Relaxed structures from a DFT study of the aqueous cleavage of the Si-Si bond of Si(SiH3)2F-SiH3 (a cluster model of silicon) by HF; 3 further explicit waters

They can include metastable forms and fragments. Learned potentials proposed many of the starting structures.

The reactants' complex (2 F, 16 H, 3 O and 4 Si atoms, singlet), relaxed in B3LYP-D4 in a continuum of water:
25
pbc="F F F"
F -2.478 0.921 -2.569
Si -1.228 0.703 -1.481
Si -1.967 -1.07 -0.114
Si -1.048 2.76 -0.354
Si 0.638 0.161 -2.811
F 1.242 -2.449 2.79
O 1.903 -2.131 0.482
O 0.897 0.378 0.295
O 0.271 0.165 2.917
H -1.003 -2.198 -0.115
H -3.271 -1.566 -0.632
H -2.167 -0.619 1.288
H -2.067 3.714 -0.875
H -1.278 2.589 1.104
H 0.295 3.364 -0.554
H 1.784 1.058 -2.512
H 0.289 0.313 -4.25
H 1.066 -1.244 -2.584
H -0.695 0.165 3.008
H 1.549 -2.347 1.823
H 2.867 -2.122 0.375
H 0.533 -0.773 3.025
H 1.608 1.03 0.192
H 0.661 0.4 1.261
H 1.599 -1.202 0.291

The products' complex (2 F, 16 H, 3 O and 4 Si atoms, singlet), relaxed in B3LYP-D4 in a continuum of water:
25
pbc="F F F"
F -2.007 -0.609 -1.82
Si -1.025 0.127 -0.722
Si 0.157 -1.613 0.328
Si 0.017 1.879 -1.893
Si 2.392 -1.413 -2.99
F -2.173 0.727 0.287
O 0.424 1.392 1.081
O -0.407 0.912 3.638
O -2.834 -0.174 2.928
H 1.614 -1.374 0.178
H -0.191 -1.671 1.768
H -0.175 -2.918 -0.304
H -0.254 1.753 -3.349
H 1.483 1.829 -1.675
H -0.516 3.18 -1.416
H 2.681 -1.298 -4.441
H 0.969 -1.062 -2.753
H 2.628 -2.805 -2.537
H -1.29 0.497 3.476
H 3.258 -0.482 -2.229
H 1.39 1.317 1.064
H 0.123 0.218 4.057
H 0.165 1.217 2.023
H -2.817 0.105 1.996
H -3.611 0.267 3.306

An intermediate (2 F, 16 H, 3 O and 4 Si atoms, singlet), relaxed in B3LYP-D4 in a continuum of water:
25
pbc="F F F"
F 1.805 2.739 1.713
Si 1.191 1.355 0.938
Si 2.556 1.228 -0.962
Si -1.041 1.963 0.564
Si 1.558 -0.306 2.549
F 0.364 -0.49 -0.097
O -2.554 -2.013 -1.621
O -1.56 -2.043 0.666
O -0.662 -0.627 -2.467
H 3.274 -0.073 -1.019
H 1.753 1.362 -2.207
H 3.584 2.308 -0.98
H -1.974 1.023 1.24
H -1.341 3.332 1.075
H -1.357 1.954 -0.89
H 2.426 -1.387 2.01
H 2.226 0.236 3.767
H 0.277 -0.925 2.984
H -0.199 -0.51 -1.587
H -2.217 -2.09 -0.618
H -3.402 -1.535 -1.622
H -0.767 -1.465 0.465
H -1.203 -2.91 0.916
H -0.92 0.266 -2.745
H -1.819 -1.393 -2.074
